Relaxed structures from a DFT study of these cases:
- rutile TiO2 with 2 Sc for Ti and 1 O vacancy in 8 formula units; lowest arrangement found, stress-free
- anatase TiO2 with 2 Sc for Ti and 1 O vacancy in 8 formula units; lowest arrangement found, stress-free
- α-PbO2-type TiO2 with 2 Sc for Ti and 1 O vacancy in 8 formula units; lowest arrangement found, stress-free
- brookite TiO2 with 2 Sc for Ti and 1 O vacancy in 8 formula units; lowest arrangement found, stress-free

They can include metastable forms, forms that only their symmetry keeps from distorting, and reference structures, such as a clean host or a free molecule. Many lattices were held, and may come from another functional. Learned potentials proposed many of the starting structures, and made any amorphous part.

A crystal, started in the rutile structure (Sc2Ti6O15), relaxed in PBEsol with the lattice free:
{"group": "Imm2", "cell": {"a": 6.357, "b": 12.181, "c": 6.787}, "sites": [["O", "2a", 0, 0, 0.3056], ["O", "2a", 0, 0, 0.6895], ["O", "2b", 0, 0.5, 0.3267], ["O", "4d", 0, 0.2439, 0.2991], ["O", "4d", 0, 0.2464, 0.6729], ["O", "8e", 0.1961, 0.3862, 0.9941], ["O", "8e", 0.2069, 0.116, 0.003], ["Sc", "4d", 0, 0.2505, 0.981], ["Ti", "2a", 0, 0, 0.0326], ["Ti", "2b", 0, 0.5, 0.0595], ["Ti", "4d", 0, 0.1173, 0.5117], ["Ti", "4d", 0, 0.3536, 0.4678]]}

A crystal, started in the rutile structure (Sc2Ti6O15), relaxed in r2SCAN+rVV10 with the lattice free:
{"group": "Imm2", "cell": {"a": 6.357, "b": 12.226, "c": 6.761}, "sites": [["O", "2a", 0, 0, 0.3047], ["O", "2a", 0, 0, 0.6908], ["O", "2b", 0, 0.5, 0.3253], ["O", "4d", 0, 0.2448, 0.2998], ["O", "4d", 0, 0.2455, 0.6737], ["O", "8e", 0.1963, 0.3863, 0.9926], ["O", "8e", 0.2073, 0.116, 0.0043], ["Sc", "4d", 0, 0.2505, 0.982], ["Ti", "2a", 0, 0, 0.0302], ["Ti", "2b", 0, 0.5, 0.0573], ["Ti", "4d", 0, 0.1173, 0.5108], ["Ti", "4d", 0, 0.3541, 0.4696]]}

A crystal, started in the rutile structure (Sc2Ti6O15), relaxed in LDA with the lattice free:
{"group": "Imm2", "cell": {"a": 6.312, "b": 12.099, "c": 6.689}, "sites": [["O", "2a", 0, 0, 0.3051], ["O", "2a", 0, 0, 0.693], ["O", "2b", 0, 0.5, 0.3289], ["O", "4d", 0, 0.2426, 0.2989], ["O", "4d", 0, 0.2463, 0.674], ["O", "8e", 0.1962, 0.3863, 0.9944], ["O", "8e", 0.2071, 0.1162, 0.0024], ["Sc", "4d", 0, 0.2506, 0.9821], ["Ti", "2a", 0, 0, 0.0265], ["Ti", "2b", 0, 0.5, 0.0594], ["Ti", "4d", 0, 0.1172, 0.5101], ["Ti", "4d", 0, 0.3535, 0.4686]]}

A crystal, started in the columbite structure (15 O, 2 Sc and 6 Ti atoms), loosely relaxed in PBEsol with the lattice free:
23
Lattice="0.1493 0.1799 4.9841 4.6398 5.2399 0.3389 -4.7346 5.3173 0.0631" pbc="T T T"
O 1.268 2.888 0.165
O 3.569 4.726 0.628
Ti -2.761 3.859 0.809
O -1.235 7.251 0.765
O -1.079 4.598 0.932
Sc 0.146 1.225 1.111
Ti 2.367 3.627 1.578
Ti -0.028 6.184 1.582
O -3.652 4.853 2.097
O 1.426 7.48 2.222
O 1.197 4.754 2.424
O 1.396 2.157 2.581
O 3.652 6.116 3.142
O -1.237 8.677 3.225
O -0.934 5.923 3.251
Ti 2.179 7.02 3.95
Ti -2.142 7.124 4.024
Ti -0.108 9.945 3.992
Sc 0.118 4.252 4.138
O 1.132 8.57 4.628
O -1.186 2.626 4.72
O -3.276 5.753 4.718
O 1.194 5.881 4.949

A crystal, started in the columbite structure (15 O, 2 Sc and 6 Ti atoms), relaxed in PBEsol with the lattice free:
23
Lattice="0.2411 0.3484 4.9244 4.8163 5.051 0.5994 -5.0129 5.187 0.1749" pbc="T T T"
O -1.066 2.381 0.2
O 3.516 4.94 0.734
O -1.445 5.038 0.671
O -1.086 7.542 0.827
Ti 0.099 1.051 1.005
O 1.466 2.32 0.962
Ti -2.578 3.611 1.363
Ti 0.272 6.341 1.542
Ti 2.441 3.72 1.714
O -3.978 4.641 1.967
O 1.01 4.576 2.399
O -1.485 3.448 2.847
O 1.515 7.049 2.758
O 3.996 5.972 3.224
O -0.951 6.112 3.161
O -1.836 8.487 3.492
Sc -0.123 4.452 4.06
O -3.64 5.996 4.447
Ti 2.782 6.866 4.382
Sc -0.051 9.43 4.435
Ti -1.984 6.818 4.527
O 1.332 5.741 4.99
O 1.521 8.213 5.353

A crystal, started in the columbite structure (15 O, 2 Sc and 6 Ti atoms), loosely relaxed in r2SCAN+rVV10 with the lattice free:
23
Lattice="0.2456 0.3344 4.9326 4.8138 5.0662 0.5895 -5.0039 5.1986 0.1547" pbc="T T T"
O -1.063 2.379 0.187
O -1.446 5.043 0.643
O 3.521 4.935 0.736
O -1.077 7.55 0.809
Ti 0.091 1.051 1.01
O 1.462 2.323 0.976
Ti -2.563 3.619 1.35
Ti 0.269 6.354 1.534
Ti 2.456 3.714 1.719
O -3.956 4.662 1.95
O 1.031 4.594 2.385
O 1.493 7.089 2.747
O -1.46 3.438 2.827
O -0.953 6.103 3.144
O 3.975 5.966 3.215
O -1.827 8.493 3.486
Sc -0.101 4.444 4.049
O -3.638 6.016 4.425
Ti 2.777 6.885 4.361
Sc -0.034 9.439 4.41
Ti -1.977 6.818 4.511
O 1.334 5.758 4.98
O 1.538 8.242 5.335

A crystal, started in the columbite structure (15 O, 2 Sc and 6 Ti atoms), loosely relaxed in LDA with the lattice free:
23
Lattice="0.1677 0.4009 4.8481 4.8326 4.9952 0.5753 -4.9474 5.0341 0.3099" pbc="T T T"
O -1.142 2.347 0.331
O 1.372 2.427 0.697
O 3.603 4.923 0.691
O -1.35 4.944 0.795
O -1.095 7.408 0.931
Ti 0.128 1.025 0.99
Ti -2.528 3.52 1.399
Ti 2.334 3.772 1.54
Ti 0.28 6.196 1.637
O -3.942 4.519 2.052
O 0.936 4.454 2.471
O 1.564 6.906 2.812
O -1.531 3.431 2.926
O -0.876 6.033 3.243
O 4.059 5.985 3.178
O -1.804 8.373 3.45
Sc -0.095 4.348 4.162
Ti 2.778 6.778 4.376
Sc -0.048 9.262 4.449
O -3.577 5.831 4.501
Ti -1.986 6.755 4.525
O 1.407 5.56 5.073
O 1.433 8.031 5.347

A crystal, started in the brookite structure (Sc2Ti6O15), loosely relaxed in PBEsol with the lattice free:
{"group": "P-1", "cell": {"a": 5.238, "b": 5.626, "c": 9.503, "alpha": 86.27, "beta": 87.85, "gamma": 89.21}, "sites": [["O", "1f", 0.5, 0, 0.5], ["O", "2i", 0.0391, 0.6674, 0.7563], ["O", "2i", 0.0438, 0.1495, 0.7341], ["O", "2i", 0.1762, 0.8544, 0.9888], ["O", "2i", 0.1978, 0.3896, 0.522], ["O", "2i", 0.3068, 0.3421, 0.0135], ["O", "2i", 0.4329, 0.6037, 0.2841], ["O", "2i", 0.4492, 0.0731, 0.2234], ["Sc", "2i", 0.3761, 0.6181, 0.8681], ["Ti", "2i", 0.0889, 0.5451, 0.3514], ["Ti", "2i", 0.147, 0.0897, 0.113], ["Ti", "2i", 0.3782, 0.1467, 0.6533]]}

A crystal, started in the brookite structure (15 O, 2 Sc and 6 Ti atoms), loosely relaxed in PBEsol with the lattice free:
23
Lattice="-0.1459 -0.0311 5.3511 0.1636 5.5775 -0.0325 -9.4183 -0.2753 0.2592" pbc="T T T"
O -2.376 0.845 0.071
O -7.111 2.024 0.526
Ti -0.996 5.123 0.77
O -9.141 0.42 0.93
Ti -3.733 1.853 0.979
O -4.625 3.493 1.031
O 0.003 3.578 1.642
O -4.663 0.694 1.909
Sc -5.885 4.791 2.051
Ti -8.022 2.045 2.273
O -1.944 4.92 2.342
O -2.574 2.111 2.566
O -7.31 0.483 3.118
O -6.838 3.182 3.07
Ti -1.243 3.217 3.086
Sc -3.429 0.395 3.627
O -9.272 1.733 3.813
O -4.648 4.463 3.76
O -4.736 1.731 4.594
Ti -5.69 3.353 4.69
O -1.544 3.972 4.736
Ti -8 0.667 4.932
O -6.852 4.743 5.493

A crystal, started in the brookite structure (15 O, 2 Sc and 6 Ti atoms), loosely relaxed in PBEsol with the lattice free:
23
Lattice="0.1391 -0.0427 5.3252 -0.1287 5.5497 -0.0451 -9.4268 0.2172 -0.2482" pbc="T T T"
O -7.308 2.216 -0.116
O -4.999 3.448 0.401
Ti -3.545 2.308 0.618
O -9.311 0.916 0.669
Ti -0.921 4.599 0.762
O -9.385 3.622 1.394
O -4.535 0.872 1.526
Ti -8.112 2.137 1.645
Sc -6.038 4.961 1.61
O -2.528 2.082 2.16
O -2.085 4.86 2.312
O -7.263 0.676 2.557
O -6.922 3.326 2.588
Ti -3.325 0.39 2.899
O -9.278 1.939 3.309
O -4.787 4.607 3.258
Sc -1.27 3.168 3.387
Ti -8.229 0.761 4.231
Ti -6.111 3.626 4.295
O -0.005 4.566 4.329
O -3.08 1.136 4.554
O -6.888 5.002 5.067
O -2.143 3.544 5.195

A crystal, started in the brookite structure (15 O, 2 Sc and 6 Ti atoms), loosely relaxed in PBEsol with the lattice free:
23
Lattice="-0.0981 0.0722 5.2212 -0.1587 5.6383 0.0763 -9.5254 0.2682 0.1753" pbc="T T T"
O -4.884 3.072 0.265
O -7.445 2.55 0.408
O -7.045 5.285 0.529
Ti -3.393 2.168 0.754
Sc -1.372 5.083 0.789
O -9.364 1.195 1.142
O -4.648 0.8 1.687
O -0.144 3.679 1.726
Ti -8.456 2.647 2.074
Ti -6.373 5.591 2.332
O -2.715 2.104 2.492
O -2.465 4.905 2.551
O -7.087 3.836 2.992
O -7.29 1.1 3.075
Ti -3.456 0.414 3.179
Sc -1.319 3.364 3.465
O -9.422 2.212 3.716
O -5.191 5.181 3.812
O -0.217 4.94 4.351
Ti -8.485 0.981 4.76
Ti -6.449 3.91 4.786
O -2.818 0.814 4.946
O -2.354 3.482 5.208

A crystal, started in the brookite structure (15 O, 2 Sc and 6 Ti atoms), loosely relaxed in PBEsol with the lattice free:
23
Lattice="-0.0795 0.0853 5.2578 -0.1635 5.6192 0.0902 -9.4563 0.2764 0.1423" pbc="T T T"
O -7.309 2.439 0.234
O -4.792 3.24 0.462
O -7.05 5.219 0.582
Ti -3.352 2.198 0.805
Sc -1.437 5.025 0.774
O -9.352 1.148 1.053
O -4.59 0.861 1.72
O -0.306 3.735 1.845
Sc -8.309 2.641 2.044
Ti -6.32 5.571 2.366
O -2.613 2.17 2.516
O -2.47 4.886 2.608
O -6.935 3.862 3.044
O -7.306 1.05 3.064
Ti -3.397 0.477 3.224
Ti -1.202 3.451 3.454
O -9.499 2.283 3.809
O -5.135 5.253 3.883
O -0.248 4.849 4.344
Ti -8.465 1.044 4.774
Ti -6.333 3.955 4.856
O -2.824 0.831 5.001
O -2.288 3.431 5.093

A crystal, started in the brookite structure (Sc2Ti6O15), relaxed in PBEsol with the lattice free:
{"group": "P-1", "cell": {"a": 5.384, "b": 5.679, "c": 9.579, "alpha": 83.83, "beta": 87.39, "gamma": 89.45}, "sites": [["O", "1h", 0.5, 0.5, 0.5], ["O", "2i", 0.044, 0.8702, 0.2261], ["O", "2i", 0.0578, 0.3704, 0.2771], ["O", "2i", 0.1699, 0.6615, 0.9995], ["O", "2i", 0.1936, 0.1111, 0.4795], ["O", "2i", 0.333, 0.154, 0.0005], ["O", "2i", 0.3912, 0.8399, 0.7087], ["O", "2i", 0.4996, 0.3741, 0.7721], ["Sc", "2i", 0.152, 0.4096, 0.8628], ["Ti", "2i", 0.0764, 0.934, 0.6494], ["Ti", "2i", 0.342, 0.8464, 0.095], ["Ti", "2i", 0.3807, 0.3612, 0.3565]]}

A crystal, started in the brookite structure (Sc2Ti6O15), loosely relaxed in r2SCAN+rVV10 with the lattice free:
{"group": "P-1", "cell": {"a": 5.377, "b": 5.662, "c": 9.541, "alpha": 84.65, "beta": 87.95, "gamma": 89.71}, "sites": [["O", "1h", 0.5, 0.5, 0.5], ["O", "2i", 0.0428, 0.8728, 0.2273], ["O", "2i", 0.0503, 0.3725, 0.2803], ["O", "2i", 0.1689, 0.6654, 0.0003], ["O", "2i", 0.1954, 0.1094, 0.4792], ["O", "2i", 0.3352, 0.156, 0.0012], ["O", "2i", 0.4005, 0.8468, 0.7124], ["O", "2i", 0.4999, 0.3756, 0.772], ["Sc", "2i", 0.1526, 0.4086, 0.8637], ["Ti", "2i", 0.0839, 0.9336, 0.6483], ["Ti", "2i", 0.3435, 0.8509, 0.0978], ["Ti", "2i", 0.3778, 0.3608, 0.3549]]}

A crystal, started in the brookite structure (Sc2Ti6O15), loosely relaxed in LDA with the lattice free:
{"group": "P-1", "cell": {"a": 5.323, "b": 5.613, "c": 9.467, "alpha": 84.43, "beta": 88.12, "gamma": 90.0}, "sites": [["O", "1h", 0.5, 0.5, 0.5], ["O", "2i", 0.0442, 0.8697, 0.2272], ["O", "2i", 0.0524, 0.371, 0.2787], ["O", "2i", 0.1685, 0.6644, 0.0005], ["O", "2i", 0.1965, 0.1092, 0.479], ["O", "2i", 0.3341, 0.1559, 0.0006], ["O", "2i", 0.3986, 0.8475, 0.7135], ["O", "2i", 0.4979, 0.3752, 0.7712], ["Sc", "2i", 0.1526, 0.4097, 0.864], ["Ti", "2i", 0.0823, 0.9353, 0.6491], ["Ti", "2i", 0.3441, 0.851, 0.0984], ["Ti", "2i", 0.3793, 0.3594, 0.3545]]}
